Relaxed structures: P4/mmm MnIr(112) on P2/c Lu2WO6(001)

2 cells of MnIr(112) on 1 of Lu2WO6(001), with [11-1] along [010]; the film is strained by −1.3% and −3.4% in the plane and +2.6% along its normal. The learned potential PET-MAD placed the film on the substrate, for up to three pairs of terminations. DFT then relaxed up to 6 Å on each side of the interface, with the rest of the substrate held and the rest of the film rigid, and the same atoms of each slab alone.

The interface (18 Ir, 16 Lu, 18 Mn, 48 O and 8 W atoms), relaxed in r2SCAN+rVV10:
108
Lattice="5.2086 0 0 0 7.4543 0 0 0 48" pbc="T T F"
O 2.037 0.87 7.03
O 0.066 6.546 8.192
W 1.328 0.436 8.52
Lu 1.212 4.472 8.517
O 0.496 2.238 8.592
O 2.45 6.17 8.61
O 2.64 0.897 9.913
O 5.128 4.483 10.075
Lu 3.919 6.3 10.113
Lu 4.263 2.369 10.319
O 2.451 4.023 10.283
O 0.094 0.431 10.485
W 1.252 4.483 11.749
O 0.687 2.741 11.791
O 2.458 6.103 11.777
Lu 1.588 0.678 12.016
O 5.108 5.643 12.204
O 3.339 2.046 12.393
O 1.823 4.286 13.487
O 0.165 0.738 13.672
Lu 3.568 5.606 13.776
O 2.797 0.177 14.046
W 3.932 1.838 14.143
O 4.481 3.596 14.143
O 2.504 2.248 15.398
O 5.023 5.966 15.354
Lu 1.242 0.15 15.614
Lu 0.957 3.877 15.614
O 2.504 5.506 15.829
O 5.023 1.788 15.874
O 4.481 4.158 17.085
W 3.932 5.916 17.085
O 2.797 0.123 17.182
Lu 3.568 2.148 17.452
O 0.165 7.016 17.555
O 1.823 3.468 17.741
O 3.386 5.717 18.852
O 5.043 2.169 19.038
Lu 1.641 7.037 19.141
O 2.411 1.608 19.411
W 1.277 3.269 19.508
O 0.727 5.027 19.508
O 0.185 7.397 20.719
O 2.705 3.679 20.764
Lu 3.966 1.581 20.979
Lu 4.252 5.308 20.979
O 0.185 3.219 21.239
O 2.705 6.937 21.194
O 0.727 5.589 22.45
O 2.411 1.554 22.547
W 1.277 7.347 22.45
Lu 1.641 3.579 22.817
O 5.043 0.992 22.921
O 3.386 4.899 23.106
O 1.847 7.14 24.206
O 0.155 3.656 24.416
Lu 3.62 1.044 24.544
O 2.758 3.054 24.799
W 3.899 4.696 24.857
O 4.42 6.445 24.91
O 0.035 1.281 25.855
O 2.446 5.108 26.131
Lu 1.136 2.953 26.335
Lu 0.924 6.851 26.307
O 2.554 1.015 26.608
O 4.96 4.639 26.663
Lu 3.423 5.038 28.019
O 4.577 7.052 28.015
O 2.364 3.057 28.198
W 3.449 1.142 28.26
O 4.865 2.275 28.269
O 2.035 6.709 28.305
Mn 2.083 3.02 30.064
Mn 1.971 6.885 30.116
Ir 4.588 6.872 30.141
Ir 4.712 3.112 30.175
Mn 3.414 1.239 31.417
Ir 0.812 4.949 31.398
Mn 3.416 4.965 31.398
Ir 0.785 1.235 31.493
Ir 2.182 3.099 32.748
Mn 4.782 6.807 32.747
Mn 4.781 3.108 32.788
Ir 2.176 6.827 32.754
Mn 0.957 1.233 34.102
Ir 3.553 1.232 34.099
Mn 0.95 4.964 34.079
Ir 3.548 4.967 34.097
Mn 2.321 3.098 35.431
Ir 4.925 3.098 35.431
Mn 2.321 6.825 35.431
Ir 4.925 6.825 35.431
Ir 1.11 1.234 36.781
Mn 3.714 1.234 36.781
Ir 1.11 4.961 36.781
Mn 3.714 4.961 36.781
Ir 2.503 3.098 38.13
Mn 5.107 3.098 38.13
Ir 2.503 6.825 38.13
Mn 5.107 6.825 38.13
Mn 1.291 1.234 39.48
Ir 3.896 1.234 39.48
Mn 1.291 4.961 39.48
Ir 3.896 4.961 39.48
Ir 0.08 3.098 40.829
Mn 2.684 3.098 40.829
Ir 0.08 6.825 40.829
Mn 2.684 6.825 40.829

The strained slab of P4/mmm MnIr(112) alone (18 Ir and 18 Mn atoms), relaxed in r2SCAN+rVV10:
36
Lattice="5.2086 0 0 0 7.4543 0 0 0 24" pbc="T T F"
Mn 2.069 3.068 6.605
Mn 2.069 6.796 6.605
Ir 4.648 3.068 6.784
Ir 4.648 6.796 6.784
Ir 0.823 1.205 7.955
Mn 3.424 1.205 8.014
Ir 0.823 4.932 7.955
Mn 3.424 4.932 8.014
Ir 2.21 3.068 9.351
Mn 4.822 3.068 9.352
Ir 2.21 6.796 9.351
Mn 4.822 6.796 9.352
Mn 0.992 1.205 10.663
Ir 3.589 1.205 10.688
Mn 0.992 4.932 10.663
Ir 3.589 4.932 10.688
Mn 2.365 3.068 12
Ir 4.97 3.068 12
Mn 2.365 6.796 12
Ir 4.97 6.796 12
Ir 1.154 1.205 13.35
Mn 3.758 1.205 13.35
Ir 1.154 4.932 13.35
Mn 3.758 4.932 13.35
Ir 2.547 3.068 14.699
Mn 5.151 3.068 14.699
Ir 2.547 6.796 14.699
Mn 5.151 6.796 14.699
Mn 1.335 1.205 16.049
Ir 3.94 1.205 16.049
Mn 1.335 4.932 16.049
Ir 3.94 4.932 16.049
Ir 0.124 3.068 17.398
Mn 2.728 3.068 17.398
Ir 0.124 6.796 17.398
Mn 2.728 6.796 17.398

The interface (18 Ir, 16 Lu, 18 Mn, 48 O and 8 W atoms), relaxed in r2SCAN+rVV10:
108
Lattice="5.2086 0 0 0 7.4543 0 0 0 46.08" pbc="T T F"
O 1.168 1.781 6.576
O 5.042 6.751 6.719
O 3.694 3.152 6.824
Lu 1.858 3.941 6.955
O 2.34 6.14 6.983
W 1.247 0.182 7.355
O 0.281 4.489 8.484
O 2.74 0.702 8.591
Lu 3.921 6.093 8.614
Lu 4.202 2.48 8.704
O 0.215 0.376 8.942
O 2.709 4.088 9.017
O 0.749 2.714 10.228
W 1.251 4.483 10.26
O 2.399 6.123 10.319
Lu 1.681 0.713 10.615
O 5.024 5.592 10.652
O 3.381 2.053 10.93
O 1.823 4.286 12.022
O 0.165 0.738 12.207
Lu 3.568 5.606 12.31
O 2.797 0.177 12.58
W 3.932 1.838 12.677
O 4.481 3.596 12.677
O 2.504 2.248 13.933
O 5.023 5.966 13.888
Lu 1.242 0.15 14.148
Lu 0.957 3.877 14.148
O 5.023 1.788 14.408
O 2.504 5.506 14.364
O 4.481 4.158 15.619
W 3.932 5.916 15.619
O 2.797 0.123 15.716
Lu 3.568 2.148 15.986
O 0.165 7.016 16.09
O 1.823 3.468 16.275
O 3.386 5.717 17.387
O 5.043 2.169 17.572
Lu 1.641 7.037 17.676
O 2.411 1.608 17.945
W 1.277 3.269 18.042
O 0.727 5.027 18.043
O 2.705 3.679 19.298
O 0.185 7.397 19.253
Lu 3.966 1.581 19.514
Lu 4.252 5.308 19.514
O 2.705 6.937 19.729
O 0.185 3.219 19.774
O 0.727 5.589 20.984
W 1.277 7.347 20.985
O 2.411 1.554 21.082
Lu 1.641 3.579 21.351
O 5.043 0.992 21.455
O 3.386 4.899 21.64
O 1.847 7.14 22.74
O 0.155 3.655 22.951
Lu 3.62 1.045 23.078
O 2.758 3.054 23.334
W 3.899 4.697 23.392
O 4.42 6.445 23.444
O 0.035 1.281 24.389
O 2.446 5.108 24.666
Lu 0.924 6.851 24.842
Lu 1.136 2.953 24.87
O 2.554 1.015 25.143
O 4.961 4.64 25.198
Lu 3.423 5.038 26.554
O 4.577 7.053 26.55
O 2.364 3.058 26.733
W 3.449 1.142 26.795
O 4.865 2.276 26.804
O 2.035 6.708 26.84
Mn 2.083 3.021 28.599
Ir 4.711 3.112 28.711
Mn 1.971 6.885 28.651
Ir 4.588 6.873 28.676
Ir 0.812 4.949 29.933
Mn 3.416 4.966 29.933
Ir 0.785 1.236 30.028
Mn 3.413 1.239 29.952
Ir 2.182 3.099 31.283
Mn 4.78 3.108 31.323
Ir 2.176 6.827 31.288
Mn 4.782 6.807 31.282
Mn 0.957 1.234 32.638
Ir 3.553 1.232 32.634
Mn 0.95 4.965 32.614
Ir 3.548 4.968 32.633
Mn 2.321 3.098 33.966
Ir 4.925 3.098 33.966
Mn 2.321 6.825 33.966
Ir 4.925 6.825 33.966
Ir 1.11 1.235 35.316
Mn 3.714 1.235 35.316
Ir 1.11 4.962 35.316
Mn 3.714 4.962 35.316
Ir 2.503 3.098 36.665
Mn 5.107 3.098 36.665
Ir 2.503 6.825 36.665
Mn 5.107 6.825 36.665
Mn 1.291 1.235 38.015
Ir 3.896 1.235 38.015
Mn 1.291 4.962 38.015
Ir 3.896 4.962 38.015
Ir 0.08 3.098 39.364
Mn 2.684 3.098 39.364
Ir 0.08 6.825 39.364
Mn 2.684 6.825 39.364
